Relaxed structures: amorphous SiO2/HfO2 with an oxide layer of 50% Nb and 50% Te

Each slab has the added oxide between SiO2 below and HfO2 above. Learned potentials melted, quenched and relaxed it. DFT then relaxed only its middle, for up to 12 steps.

A slab (Hf24Nb4O114Si24Te4), relaxed in r2SCAN:
170
Lattice="10.5 0 0 0 10.5 0 0 0 30" pbc="T T F"
O 3.967 4.629 5.17
O 3.258 1.998 5.405
O 1.226 3.705 5.461
O 4.621 7.228 5.503
Si 2.859 3.557 5.765
O 6.643 5.344 5.833
Si 5.016 5.669 5.917
O 9.648 1.973 6.233
O 9.304 4.615 6.213
O 6.356 9.007 6.167
O 3.869 9.921 6.221
O 8.404 7.239 6.271
Si 10.417 3.417 6.443
Si 4.815 8.59 6.437
O 8.76 9.915 6.394
Si 8.084 5.656 6.598
Si 3.644 0.997 6.652
Si 7.81 8.662 6.799
Si 8.967 0.831 7.182
O 5.014 1.647 7.24
O 2.965 3.715 7.376
O 4.716 5.544 7.495
O 7.546 1.38 7.74
O 2.458 1.23 7.794
O 0.539 3.223 7.962
O 4.599 8.04 7.966
O 8.011 5.58 8.226
O 2.336 6.853 8.15
Si 2.073 2.758 8.328
Si 6.07 1.26 8.387
Si 3.93 6.607 8.392
O 7.625 8.585 8.432
O 9.85 0.458 8.476
O 5.637 10.237 8.756
O 10.43 6.488 8.95
O 0.984 8.976 9.042
Si 1.235 7.421 9.16
Si 6.508 9.072 9.492
O 5.858 2.261 9.665
Si 0.176 10.228 9.655
Si 7.921 5.279 9.78
O 2.46 2.724 9.895
O 3.977 6.143 9.928
O 8.665 3.863 10.095
O 5.84 7.813 10.198
O 6.397 5.263 10.301
O 0.972 0.821 10.552
Si 10.31 6.339 10.666
Si 5.344 6.397 10.74
O 8.665 6.423 10.704
O 9.695 9.491 10.717
O 1.217 7.189 10.802
O 7.125 9.792 10.767
O 8.64 1.334 10.935
Si 2.173 1.712 11.18
Si 5.652 2.545 11.266
Si 8.477 2.855 11.37
Si 8.48 10.303 11.386
O 4.415 3.559 11.641
O 3.16 0.587 11.818
O 6.987 3.193 11.899
O 0.069 5.289 11.9
O 5.577 1.118 12.006
O 5.059 6.487 12.311
O 2.082 2.796 12.427
O 9.489 3.11 12.586
O 4.693 9.121 12.658
Si 4.461 0.236 12.785
Si 3.337 3.744 12.876
O 8.434 10.004 12.964
Te 9.304 4.948 13.299
O 2.693 5.223 13.328
Si 5.154 7.738 13.345
O 9.354 7.047 13.459
O 6.684 7.754 13.841
Nb 8.47 8.531 14.134
O 4.221 3.416 14.2
O 4.531 0.626 14.336
O 0.043 4.437 14.628
O 4.12 7.377 14.581
O 10.295 9.095 14.767
Te 2.961 5.931 15.124
O 6.963 2.217 15.267
O 1.475 6.958 15.498
Nb 5.164 2.514 15.622
O 7.534 9.476 15.581
O 9.627 1.849 16.098
O 8.879 7.236 16.208
O 3.414 1.693 16.332
Nb 0.009 3.451 16.322
Hf 7.891 0.745 16.437
Nb 0.289 8.528 16.431
Te 4.029 10.452 16.633
O 5.736 0.824 16.843
O 1.769 3.981 16.837
O 5.31 3.875 16.874
O 1.81 9.423 16.948
Te 7.177 7.301 16.993
O 9.33 4.566 17.115
O 9.513 9.767 17.076
O 7.153 5.859 18.24
O 7.887 0.704 18.438
O 3.586 0.201 18.5
O 0.207 2.836 18.642
O 0.253 8.057 18.635
O 7.55 8.338 18.559
O 3.659 8.091 18.714
O 3.887 2.814 18.865
Hf 2.139 3.931 18.851
O 0.435 0.111 19.01
O 7.339 3.284 18.952
Hf 5.441 4.153 18.986
Hf 9.15 4.229 19.149
O 3.562 5.343 19.099
Hf 2.117 9.382 19.112
Hf 9.156 9.709 19.117
O 0.697 5.278 19.437
O 5.728 0.49 20.317
Hf 3.997 1.399 20.31
Hf 7.313 1.644 20.275
O 5.713 5.691 20.347
O 8.879 5.809 20.346
Hf 0.16 6.933 20.324
Hf 4.002 6.995 20.252
Hf 7.218 7.045 20.286
Hf 0.385 1.575 20.363
O 2.254 0.31 20.631
O 9.041 0.507 20.664
O 1.992 2.963 20.704
O 2.028 7.93 20.72
O 9.051 8.293 20.729
O 5.56 2.996 20.764
O 9.21 3.015 20.782
O 5.608 8.181 20.795
O 0.333 1.809 22.424
O 3.838 1.81 22.429
O 7.335 1.812 22.427
O 0.336 7.059 22.425
O 3.837 7.06 22.427
O 7.331 7.06 22.429
O 0.337 4.335 22.62
O 3.839 4.337 22.62
O 7.332 4.338 22.622
O 0.336 9.587 22.62
O 3.838 9.586 22.621
O 7.334 9.588 22.619
Hf 2.088 3.221 22.908
Hf 5.585 3.22 22.912
Hf 9.085 3.221 22.909
Hf 2.086 8.472 22.906
Hf 5.586 8.47 22.91
Hf 9.085 8.472 22.909
Hf 0.337 0.559 24.009
Hf 3.838 0.556 24.012
Hf 7.337 0.557 24.011
Hf 0.337 5.806 24.008
Hf 3.838 5.806 24.011
Hf 7.335 5.806 24.013
O 2.082 1.852 24.381
O 5.59 1.85 24.387
O 9.088 1.851 24.384
O 2.089 4.659 24.435
O 5.584 4.656 24.442
O 9.085 4.657 24.435
O 2.083 7.1 24.378
O 5.586 7.099 24.385
O 9.088 7.098 24.379
O 2.088 9.911 24.433
O 5.587 9.908 24.438
O 9.085 9.909 24.435

A slab (Hf24Nb4O114Si24Te4), relaxed in r2SCAN:
170
Lattice="10.5 0 0 0 10.5 0 0 0 30" pbc="T T F"
O 2.502 4.258 5.114
O 5.231 5.897 5.336
O 10.445 3.09 5.532
Si 3.899 4.96 5.764
O 7.493 2.953 5.958
O 7.966 6.501 5.993
Si 1.437 3.488 6.127
O 4.702 3.563 6.091
Si 9.06 3.06 6.473
Si 6.396 6.218 6.48
O 0.376 6.528 6.506
O 3.147 6.063 6.736
O 2.119 2.193 6.791
Si 6.14 3.351 6.84
Si 9.309 6.097 6.876
O 9.16 4.525 7.117
O 5.918 7.503 7.336
O 6.425 4.864 7.417
Si 1.668 5.991 7.426
O 9.197 1.808 7.506
O 1.319 4.409 7.487
O 5.834 2.175 7.91
O 5.696 10.062 8.075
O 3.481 0.656 8.156
Si 2.323 1.757 8.344
O 9.209 6.753 8.324
Si 6.169 8.598 8.495
Si 5.029 0.92 8.575
O 7.749 8.847 8.687
O 0.892 1.212 8.865
O 1.892 6.64 8.906
Si 9.854 1.72 8.989
Si 8.562 7.679 9.425
O 2.902 2.678 9.564
O 9.106 0.545 9.803
O 9.65 3.142 9.757
O 7.518 6.563 9.918
O 5.444 8.202 9.932
O 5.044 1.235 10.165
Si 1.752 6.149 10.466
O 9.42 8.467 10.549
O 0.391 5.276 10.666
Si 3.721 1.933 10.795
O 5.735 4.824 10.892
Si 9.797 4.134 11.035
O 3.084 5.344 10.961
Si 9.478 10.044 11.011
Si 7.059 5.713 11.179
O 1.633 7.484 11.377
O 2.875 0.763 11.493
O 8.365 4.785 11.533
O 0.45 10.385 11.534
Si 5.509 8.124 11.569
Si 4.339 4.647 11.734
O 4.053 3.063 11.866
O 6.528 6.942 12.142
O 6.012 9.546 12.122
O 4.051 7.855 12.189
O 8.49 10.367 12.234
O 10.342 3.22 12.25
Si 1.693 0.267 12.461
Si 2.514 7.886 12.679
Si 7.115 10.26 13.05
O 4.603 5.143 13.235
O 2.145 9.39 13.212
O 6.541 1.258 13.435
O 1.342 1.467 13.513
Si 0.616 2.927 13.635
O 2.193 6.807 13.839
O 1.608 4.177 13.921
O 7.387 9.438 14.404
O 10.049 2.819 14.85
Si 1.949 5.51 14.786
O 5.299 7.415 14.91
Hf 5.279 5.404 15.047
O 6.695 3.94 15.064
O 8.929 5.423 15.12
Nb 5.999 1.778 15.176
O 4.176 2.492 15.284
O 10.282 8.147 15.376
O 3.339 5.259 15.621
O 5.577 0.142 15.787
Nb 8.56 3.557 15.778
Nb 6.374 8.594 15.86
O 7.718 1.854 16.023
O 0.902 5.83 15.967
O 7.724 7.419 16.244
Te 9.613 6.615 16.415
Te 0.106 9.735 16.431
Te 3.57 2.09 17.135
O 5.285 5.841 17.19
O 2.139 3.265 17.373
O 1.612 9.156 17.373
O 5.268 2.922 17.468
O 8.942 3.923 17.492
Te 3.607 6.602 17.475
O 5.452 8.722 17.483
O 9.135 9.337 17.485
O 3.235 5.285 18.803
O 0.086 5.055 19.25
O 3.712 7.702 19.188
O 0.058 2.604 19.301
O 7.359 2.559 19.309
O 7.311 4.994 19.263
O 0.186 7.831 19.342
O 3.675 10.258 19.277
O 7.18 10.302 19.267
O 0.201 10.373 19.304
O 3.663 2.622 19.361
Hf 5.659 3.695 19.381
Hf 1.773 3.795 19.438
O 7.253 7.808 19.356
Hf 5.507 9.129 19.508
Hf 1.859 9.203 19.535
Nb 8.958 3.913 19.637
Hf 8.93 9.155 19.584
O 5.287 5.312 20.657
Hf 0.184 1.233 20.809
Hf 3.684 1.162 20.811
Hf 7.19 1.171 20.796
Hf 3.614 6.433 20.829
Hf 0.188 6.483 20.789
Hf 7.141 6.461 20.76
O 5.436 0.093 21.044
O 1.946 5.286 20.962
O 8.934 5.29 21.046
O 1.931 0.094 21.07
O 8.938 0.101 21.075
O 1.883 2.623 21.188
O 5.505 2.631 21.16
O 8.952 2.686 21.235
O 5.399 7.831 21.21
O 1.985 7.871 21.202
O 8.951 7.828 21.257
O 0.185 1.479 22.903
O 3.682 1.479 22.903
O 7.185 1.481 22.902
O 0.186 6.729 22.905
O 3.684 6.729 22.906
O 7.188 6.73 22.905
O 0.191 4.006 23.1
O 3.689 4.005 23.099
O 7.19 4.008 23.097
O 0.189 9.255 23.099
O 3.688 9.255 23.099
O 7.189 9.256 23.096
Hf 1.939 2.89 23.389
Hf 5.439 2.892 23.387
Hf 8.939 2.893 23.387
Hf 1.938 8.141 23.391
Hf 5.438 8.143 23.388
Hf 8.938 8.142 23.389
Hf 0.189 0.228 24.487
Hf 3.689 0.228 24.487
Hf 7.19 0.228 24.485
Hf 0.191 5.477 24.489
Hf 3.691 5.475 24.489
Hf 7.191 5.477 24.488
O 1.935 1.52 24.862
O 5.436 1.522 24.858
O 8.936 1.522 24.858
O 1.942 4.329 24.914
O 5.442 4.33 24.913
O 8.94 4.33 24.913
O 1.936 6.77 24.864
O 5.437 6.771 24.861
O 8.939 6.772 24.862
O 1.94 9.579 24.913
O 5.441 9.58 24.912
O 8.939 9.58 24.913

A slab (Hf24Nb4O114Si24Te4), relaxed in r2SCAN:
170
Lattice="10.5 0 0 0 10.5 0 0 0 30" pbc="T T F"
O 4.016 4.548 5.405
O 1.372 5.433 5.524
O 9.2 5.596 5.477
O 5.059 8.904 5.486
O 6.581 5.103 5.611
O 3.246 7.139 5.585
O 7.426 7.683 5.65
O 7.062 10.428 5.723
O 5.934 2.507 5.769
O 8.515 2.015 5.872
O 2.529 9.743 5.863
O 0.161 3.307 6.045
Si 2.9 5.617 5.992
Si 5.436 4.038 6.076
Si 7.759 6.128 6.059
O 0.315 0.647 6.175
Si 0.003 4.905 6.198
Si 3.629 8.592 6.156
Si 6.535 8.962 6.152
Si 7.073 1.446 6.303
Si 9.963 1.967 6.575
Si 1.467 10.311 6.948
O 2.956 5.472 7.618
O 5.168 4.098 7.692
O 7.894 6.068 7.67
O 0.84 8.974 7.666
O 10.377 5.223 7.797
O 3.792 8.636 7.792
O 6.391 8.9 7.791
O 7.075 1.338 7.921
O 2.117 0.875 8.022
O 9.82 1.981 8.195
O 5.305 6.587 8.151
Si 4.356 5.309 8.416
O 4.625 1.343 8.5
Si 5.158 8.145 8.534
Si 9.157 5.873 8.65
Si 0.039 8.681 9.036
O 9.464 9.891 9.043
Si 3.151 1.411 9.113
Si 6.086 1.756 9.193
O 9.713 7.303 9.162
Si 9.607 0.943 9.445
O 2.841 2.975 9.498
O 6.656 3.215 9.726
O 8.797 4.848 9.836
O 4.037 5.221 9.999
O 5.141 8.495 10.083
O 1.159 8.756 10.188
O 0.407 1.132 10.363
O 8.339 1.141 10.439
O 2.944 0.594 10.5
O 5.7 1.057 10.614
Si 7.631 4.106 10.691
Te 2.556 4.304 10.852
Si 1.616 0.911 11.39
O 6.793 5.261 11.411
Si 4.772 8.435 11.659
Si 1.65 8.574 11.723
O 3.193 8.083 11.787
O 8.373 3.195 11.852
Si 8.282 1.561 12.029
O 1.772 2.399 12.053
Si 5.432 0.861 12.199
O 3.751 4.16 12.313
O 5.774 7.416 12.359
O 0.717 7.503 12.398
O 5.022 9.83 12.413
O 1.468 10.111 12.38
Si 6.806 6.239 12.713
O 9.481 0.842 12.846
O 6.903 1.203 12.798
O 0.736 4.946 12.764
O 4.255 1.718 12.926
O 8.292 6.694 13.113
Si 3.722 3.109 13.605
Te 0.404 3.292 13.601
Hf 10.192 6.53 13.776
O 6.097 5.393 13.875
O 2.252 3.364 14.41
O 9.59 4.507 14.628
Nb 9.999 10.379 14.559
O 10.331 8.512 14.651
O 4.796 3.377 14.775
O 0.587 1.346 15.063
O 8.367 0.153 15.2
O 3.604 5.621 15.387
O 0.823 6.351 15.465
Te 5.387 5.092 15.57
O 2.928 8.793 15.748
O 5.69 10.399 15.669
O 5.6 7.378 15.844
O 7.412 3.045 15.923
Nb 4.76 8.935 16.308
Hf 2.017 4.891 16.417
Nb 8.896 4.002 16.453
O 8.21 5.927 16.476
Hf 1.256 8.155 16.541
O 0.399 3.493 16.585
O 0.213 9.978 16.607
Hf 7.158 0.969 16.676
Hf 0.538 1.408 17.22
O 8.983 2.035 17.437
O 2.989 3.543 17.455
O 1.956 6.423 17.675
Te 7.647 7.312 17.727
O 7.856 10.043 17.871
O 2.301 1.202 18.143
O 5.674 1.323 18.064
O 5.439 3.833 18.129
O 5.13 9.105 18.107
O 9.021 4.372 18.325
O 1.967 8.809 18.336
O 9.312 7.656 18.544
Nb 4.085 2.471 18.6
O 10.377 0.908 19.205
O 7.261 6.166 19.215
Hf 8.886 2.516 19.526
O 4.115 6.197 19.529
Hf 2.399 7.154 19.595
Hf 9.048 9.768 19.64
Hf 5.871 10.366 19.646
Hf 5.593 4.946 19.745
Hf 2.141 10.289 19.74
O 4.026 0.852 19.874
Hf 9.453 5.536 19.945
O 7.664 0.941 19.969
O 0.64 6.332 20.079
O 4.045 3.483 20.183
O 10.396 3.652 20.246
O 7.272 8.899 20.244
O 7.396 3.718 20.276
O 3.497 8.82 20.297
O 0.394 9.115 20.313
O 2.074 4.925 21.875
O 5.576 4.926 21.874
O 9.075 4.925 21.873
O 2.073 10.178 21.886
O 5.576 10.176 21.884
O 9.073 10.177 21.889
O 2.075 2.397 22.073
O 5.572 2.398 22.074
O 9.073 2.398 22.075
O 5.573 7.65 22.078
O 2.074 7.651 22.078
O 9.074 7.65 22.079
Hf 0.324 3.511 22.355
Hf 3.824 3.511 22.358
Hf 7.322 3.512 22.356
Hf 0.324 8.765 22.371
Hf 3.825 8.763 22.368
Hf 7.324 8.764 22.369
Hf 2.074 0.928 23.468
Hf 5.573 0.926 23.467
Hf 9.072 0.93 23.47
Hf 2.074 6.173 23.46
Hf 5.573 6.173 23.46
Hf 9.073 6.172 23.46
O 0.323 4.877 23.83
O 3.825 4.877 23.831
O 7.326 4.878 23.831
O 0.325 10.131 23.845
O 3.828 10.129 23.842
O 7.322 10.131 23.845
O 0.324 2.073 23.885
O 3.822 2.071 23.889
O 7.322 2.073 23.886
O 0.324 7.317 23.889
O 3.822 7.317 23.89
O 7.322 7.318 23.889

A slab (Hf24Nb4O114Si24Te4), relaxed in r2SCAN:
170
Lattice="10.5 0 0 0 10.5 0 0 0 30" pbc="T T F"
O 4.233 2.712 5.235
O 6.726 3.791 5.165
O 1.91 1.123 5.625
O 9.252 4.657 5.661
O 4.84 5.424 5.829
Si 5.255 3.833 5.85
O 0.233 6.815 5.978
O 0.331 9.541 6
Si 3.357 1.663 6.151
Si 7.985 3.82 6.193
O 4.16 0.255 6.379
O 8.288 2.269 6.512
O 8.543 8.26 6.454
Si 10.364 5.351 6.617
Si 10.164 8.204 6.613
Si 1.011 0.326 6.726
O 1.026 4.237 6.76
O 6.202 9.382 6.853
O 4.175 7.852 6.985
Si 4.406 6.244 7.195
Si 4.647 9.438 7.232
O 10.489 1.35 7.431
O 2.946 2.609 7.432
O 5.408 3.419 7.447
Si 7.622 9.087 7.507
O 7.623 4.59 7.583
O 3.037 5.492 7.585
Si 8.918 1.454 7.75
Si 2.288 4.052 7.761
O 8.337 10.475 7.843
O 1.908 10.267 7.95
O 9.9 5.67 8.149
O 10.433 8.205 8.227
Si 6.268 4.406 8.436
O 5.475 5.844 8.403
O 4.267 9.809 8.773
O 7.386 8.302 8.892
O 8.599 2.178 9.147
Si 10.288 6.881 9.155
Si 2.754 10.031 9.286
O 1.885 3.952 9.36
O 6.451 3.705 9.852
O 1.229 6.607 9.868
O 2.498 0.823 10.187
O 2.463 8.756 10.186
Si 7.578 2.639 10.315
O 9.136 7.026 10.303
Si 7.798 7.979 10.413
O 6.966 1.257 10.868
Si 2.333 7.318 10.876
Si 1.746 3.752 10.968
O 8.285 9.386 11.045
O 3.862 6.751 11.19
O 6.585 7.204 11.196
O 0.411 2.869 11.331
O 3.04 2.908 11.534
O 8.385 3.426 11.477
Si 2.964 1.282 11.65
Si 7.806 0.226 11.823
O 1.689 5.071 11.914
O 4.332 0.519 12.041
Si 5.239 6.889 12.108
Si 9.592 2.65 12.233
O 9.114 1.092 12.35
O 1.509 7.64 12.262
O 1.872 0.947 12.815
Te 0.317 6.297 12.852
O 6.807 10.211 12.943
O 5.542 5.617 13.133
O 5.041 8.173 13.074
O 9.535 7.967 13.501
Nb 4.934 10.003 13.554
O 9.799 3.388 13.682
O 6.06 2.902 14.265
Te 2.059 2.133 14.365
O 3.851 1.677 14.494
O 1.103 6.17 14.497
O 3.247 9.532 14.504
Nb 6.014 4.613 14.762
Te 8.351 8.292 14.885
Si 9.317 3.687 15.23
O 7.897 4.484 15.159
O 8.746 10.176 15.161
O 5.7 10.449 15.152
O 1.342 0.724 15.462
O 9.498 2.155 15.889
Hf 5.287 1.748 16.028
O 6.044 6.405 15.973
O 4.873 3.913 16.249
O 10.286 4.529 16.161
Nb 2.589 9.613 16.237
Si 8.553 0.827 16.284
O 9.287 7.461 16.254
O 2.231 2.916 16.428
O 1.333 8.337 16.363
Hf 0.657 6.351 16.518
O 7.164 1.525 16.638
O 3.915 8.318 16.898
O 2.433 5.659 17.019
O 4.082 0.543 17.085
Hf 0.809 1.739 17.327
Nb 5.251 7.2 17.426
O 9.282 0.283 17.626
Hf 3.275 4.088 17.787
O 1.825 0.144 17.909
O 6.285 8.242 18.529
O 4.71 5.775 18.584
O 0.188 6.444 18.597
O 2.11 2.536 18.832
O 4.695 2.642 18.751
O 10.115 2.291 18.862
Hf 3.532 0.919 19.008
O 6.528 0.625 19.298
Te 9.389 8.155 19.298
Hf 8.572 0.994 19.485
O 0.445 9.172 19.554
O 3.799 9.46 19.619
O 2.506 4.876 19.718
O 7.78 2.703 20.113
O 8.145 9.427 20.183
Hf 5.936 9.414 20.293
Hf 5.919 2.449 20.429
Hf 0.857 5.846 20.398
Hf 0.805 2.317 20.507
Hf 4.082 5.937 20.507
O 2.187 0.766 20.668
Hf 2.064 9.255 20.719
O 2.378 7.237 20.787
O 9.858 7.291 20.938
O 4.892 0.731 21.02
O 9.948 0.89 21
O 0.005 4.138 20.979
O 4.901 4.18 21.026
O 5.07 7.625 21.005
O 0.936 2.398 22.638
O 6.186 2.401 22.637
O 0.934 5.889 22.639
O 6.185 5.891 22.639
O 0.932 9.39 22.635
O 6.182 9.394 22.634
O 3.659 2.391 22.838
O 8.907 2.393 22.832
O 3.656 5.889 22.838
O 8.906 5.892 22.835
O 3.654 9.387 22.832
O 8.905 9.393 22.826
Hf 4.768 0.639 23.119
Hf 10.02 0.642 23.118
Hf 4.773 4.141 23.125
Hf 10.023 4.142 23.122
Hf 4.768 7.639 23.121
Hf 10.019 7.641 23.118
Hf 2.184 2.389 24.225
Hf 7.434 2.391 24.222
Hf 2.182 5.886 24.227
Hf 7.434 5.891 24.224
Hf 2.181 9.385 24.222
Hf 7.433 9.391 24.218
O 0.886 0.643 24.591
O 3.326 0.633 24.645
O 6.137 0.645 24.591
O 8.578 0.639 24.643
O 0.889 4.141 24.6
O 6.14 4.144 24.601
O 8.582 4.14 24.645
O 0.885 7.638 24.594
O 3.327 7.639 24.649
O 6.138 7.646 24.593
O 8.578 7.645 24.643
O 3.332 4.137 24.651

A slab (Hf24Nb4O114Si24Te4), relaxed in r2SCAN:
170
Lattice="10.5 0 0 0 10.5 0 0 0 31" pbc="T T F"
O 2.177 1.953 5.469
O 4.917 3.121 5.731
O 10.025 1.533 5.887
O 7.594 2.522 5.983
O 1.139 9.95 5.989
O 7.888 10.375 6.116
Si 1.027 1.058 6.247
Si 3.613 2.255 6.242
O 4.228 0.771 6.416
Si 8.544 1.323 6.532
O 7.317 7.693 6.513
Si 6.32 3.353 6.568
O 6.665 4.953 6.575
O 0.892 7.412 6.728
O 9.104 5.886 6.849
O 3.289 8.769 6.867
Si 1.653 8.799 7.036
O 0.946 4.78 7.07
Si 7.343 9.203 7.116
Si 7.544 6.204 7.156
Si 0.102 6.146 7.377
Si 4.272 9.977 7.386
O 3.107 3.1 7.542
O 5.803 9.532 7.508
O 1.308 1.248 7.853
O 6.145 2.661 8.046
Si 2.081 4.221 8.077
O 8.712 1.345 8.176
O 3.034 5.487 8.433
O 8.376 9.32 8.396
O 1.35 9.315 8.578
O 7.179 6.339 8.735
O 3.615 0.023 8.771
Si 2.012 0.276 8.964
O 10.498 6.438 8.957
Si 8.544 0.18 9.3
O 1.4 3.832 9.504
O 5.278 4.488 9.503
Si 5.903 3.023 9.602
Si 4.031 5.456 9.695
O 4.691 6.891 9.805
Si 6.291 7.035 9.918
O 6.299 8.641 9.948
O 7.225 0.417 10.232
O 1.91 1.075 10.321
O 7.302 3.112 10.353
O 9.663 0.186 10.508
O 4.902 2.104 10.495
Si 10.025 6.116 10.47
O 9.093 4.824 10.819
O 9.275 7.488 10.857
Si 1.748 4.456 10.976
O 3.273 4.966 11.025
Si 6.567 9.714 11.101
O 0.858 5.752 11.328
O 6.882 6.545 11.351
Si 8.253 3.63 11.53
Si 1.936 1.65 11.814
O 9.217 2.385 11.942
O 5.337 10.38 11.891
Si 9.722 0.841 12.033
Si 4.86 1.429 11.979
O 1.6 3.224 11.995
Si 8.101 7.447 11.981
O 7.491 8.936 12.187
O 0.769 0.842 12.522
O 3.339 1.34 12.512
O 7.423 4.06 12.861
O 5.695 2.242 13.074
O 8.863 6.769 13.194
O 9.101 0.112 13.34
O 3.24 7.167 13.346
O 4.852 4.714 13.712
Si 6.122 3.656 13.787
O 0.789 8.789 13.927
Te 2.614 8.789 14.143
Nb 3.78 5.872 14.794
O 7.279 5.736 14.939
Te 8.985 6.477 15.089
Nb 9.824 10.082 15.084
O 0.468 1.212 15.296
O 8.806 8.359 15.277
Te 0.038 3.046 15.352
O 6.27 3.363 15.388
O 2.451 4.939 15.592
O 2.793 7.74 15.722
O 8.761 2.966 15.804
O 8.502 0.314 16.078
O 4.9 6.04 16.222
O 5.431 0.76 16.491
O 0.646 9.438 16.5
Hf 7.159 1.791 16.712
Hf 6.593 5.047 16.809
O 8.115 6.556 17.043
O 0.609 3.561 17.065
O 0.764 6.769 17.225
Nb 1.762 8.389 17.545
Hf 1.852 5.1 17.678
O 6.315 8.755 17.713
O 3.506 9.319 17.695
Te 8.116 8.351 17.847
O 6.992 3.385 17.898
Nb 4.96 10.451 18.12
O 3.689 4.402 18.356
O 6.961 0.815 18.488
O 3.778 1.399 18.581
O 6.126 5.521 18.718
O 2.634 6.842 18.799
O 10.289 1.426 19.002
O 1.187 9.042 19.261
O 1.497 4.173 19.436
O 8.945 4.538 19.371
Hf 4.376 6.119 19.532
O 8.29 7.448 19.463
Hf 3.34 2.898 19.729
Hf 10.27 3.211 19.818
O 5.104 7.831 19.826
Hf 7.118 4.214 20.009
O 8.982 9.992 20.164
O 5.307 10.433 20.174
Hf 0.426 0.155 20.378
O 5.247 3.068 20.448
Hf 7.285 0.487 20.465
O 8.331 2.342 20.642
O 1.687 1.901 20.674
Hf 1.668 7.594 20.963
O 6.863 5.847 21.221
O 3.297 6.114 21.235
Hf 8.859 8.103 21.227
O 10.44 6.382 21.3
Hf 5.015 8.814 21.448
O 3.038 8.94 21.464
O 0.189 8.923 21.569
O 7.08 9.12 21.573
O 10.401 3.629 21.98
O 3.335 3.684 22.012
O 10.359 1.095 22.34
O 6.934 3.642 22.284
O 6.824 1.187 22.402
O 3.486 1.286 22.485
Hf 1.705 2.609 22.637
Hf 5.108 2.713 22.623
Hf 8.654 2.686 22.695
O 1.634 7.096 23.002
O 5.136 7.096 22.996
O 8.649 7.092 23.001
Hf 3.406 5.562 23.199
Hf 6.911 5.56 23.198
Hf 10.406 5.559 23.2
O 1.655 4.573 23.697
O 5.156 4.576 23.696
O 8.655 4.569 23.706
O 1.639 9.667 23.678
O 5.145 9.668 23.667
O 8.639 9.663 23.681
Hf 3.386 0.268 24.216
Hf 6.887 0.267 24.227
Hf 10.385 0.265 24.226
O 1.645 1.603 24.381
O 5.143 1.603 24.383
O 8.646 1.599 24.399
Hf 1.642 7.999 24.807
Hf 5.143 8.004 24.802
Hf 8.645 7.995 24.809
O 3.395 6.748 24.939
O 10.396 6.744 24.946
O 6.896 6.75 24.937
O 3.398 9.19 25.519
O 6.885 9.188 25.527
O 10.391 9.185 25.527
